Relaxed surfaces of Zr3AsTe3 (P63/m)

Miller indices refer to the conventional cell with roughly a = 10.9 Å, c = 3.8 Å. A slab's termination, or an adsorbate's site, needn't be the most stable one. Unless it was free, the lattice is the bulk crystal's, which may come from another functional.

A (10-10) slab (2 As, 6 Te and 6 Zr atoms), relaxed in RPBE:
14
Lattice="3.8885 0 0 0 11.1403 0 0 0 25.6023" pbc="T T F"
Te 2.916 6.626 7.434
Zr 0.972 6.482 9.443
Te 0.972 8.986 10.812
Te 2.916 1.365 11.158
As 2.916 5.453 11.223
Zr 0.972 3.532 11.638
Zr 0.972 6.8 12.806
Zr 2.916 9.911 12.796
Zr 2.916 2.038 13.964
As 0.972 0.117 14.379
Te 0.972 4.205 14.444
Te 2.916 7.725 14.79
Zr 2.916 10.228 16.159
Te 0.972 10.085 18.168

A (10-10) slab with H added as an adsorbate (4 As, 1 H, 12 Te and 12 Zr atoms), relaxed in RPBE with the first 16 atoms held:
29
Lattice="7.777 0 0 0 11.1403 0 0 0 25.6023" pbc="T T F"
Te 2.916 6.626 6.184
Te 6.805 6.626 6.184
Zr 0.972 6.482 8.193
Zr 4.861 6.482 8.193
Te 0.972 8.986 9.562
Te 4.861 8.986 9.562
Te 2.916 1.365 9.908
Te 6.805 1.365 9.908
As 2.916 5.453 9.973
As 6.805 5.453 9.973
Zr 0.972 3.532 10.388
Zr 4.861 3.532 10.388
Zr 2.916 9.911 11.546
Zr 6.805 9.911 11.546
Zr 0.972 6.8 11.556
Zr 4.861 6.8 11.556
Zr 6.827 2.028 12.72
Zr 2.918 1.956 12.796
As 0.928 0.021 13.048
As 4.914 0.059 13.102
Te 0.995 4.186 13.196
Te 4.853 4.188 13.185
Te 6.826 7.715 13.539
Te 2.895 7.806 13.552
H 2.928 1.32 14.735
Zr 6.76 10.232 14.921
Zr 2.896 10.506 15.006
Te 4.812 9.589 16.83
Te 0.864 10.955 16.896

A (10-10) slab (4 As, 12 Te and 12 Zr atoms), relaxed in RPBE with the first 16 atoms held:
28
Lattice="7.777 0 0 0 11.1403 0 0 0 25.6023" pbc="T T F"
Te 2.916 6.626 6.184
Te 6.805 6.626 6.184
Zr 0.972 6.482 8.193
Zr 4.861 6.482 8.193
Te 0.972 8.986 9.562
Te 4.861 8.986 9.562
Te 2.916 1.365 9.908
Te 6.805 1.365 9.908
As 2.916 5.453 9.973
As 6.805 5.453 9.973
Zr 0.972 3.532 10.388
Zr 4.861 3.532 10.388
Zr 2.916 9.911 11.546
Zr 6.805 9.911 11.546
Zr 0.972 6.8 11.556
Zr 4.861 6.8 11.556
Zr 2.866 2.035 12.723
Zr 6.855 2.035 12.724
As 0.972 0.053 13.029
As 4.86 0.141 13.192
Te 0.972 4.215 13.204
Te 4.861 4.19 13.186
Te 2.889 7.743 13.54
Te 6.833 7.743 13.54
Zr 2.958 10.287 14.91
Zr 6.762 10.288 14.909
Te 0.971 0.121 16.688
Te 4.859 9.538 16.819

A (10-10) slab with N added as an adsorbate (4 As, 1 N, 12 Te and 12 Zr atoms), relaxed in RPBE with the first 16 atoms held:
29
Lattice="7.777 0 0 0 11.1403 0 0 0 25.6023" pbc="T T F"
Te 2.916 6.626 6.184
Te 6.805 6.626 6.184
Zr 0.972 6.482 8.193
Zr 4.861 6.482 8.193
Te 0.972 8.986 9.562
Te 4.861 8.986 9.562
Te 2.916 1.365 9.908
Te 6.805 1.365 9.908
As 2.916 5.453 9.973
As 6.805 5.453 9.973
Zr 0.972 3.532 10.388
Zr 4.861 3.532 10.388
Zr 2.916 9.911 11.546
Zr 6.805 9.911 11.546
Zr 0.972 6.8 11.556
Zr 4.861 6.8 11.556
Zr 2.913 1.969 12.722
As 1.024 0.003 13.099
Zr 6.791 1.995 13.147
As 4.786 11.104 13.098
Te 1.025 4.186 13.181
Te 4.796 4.189 13.184
Te 2.94 7.673 13.531
Te 6.805 7.767 13.501
N 6.876 1.501 14.998
Zr 2.714 10.096 15.038
Zr 6.592 10.735 15.201
Te 0.755 9.242 16.768
Te 4.472 10.657 17.104
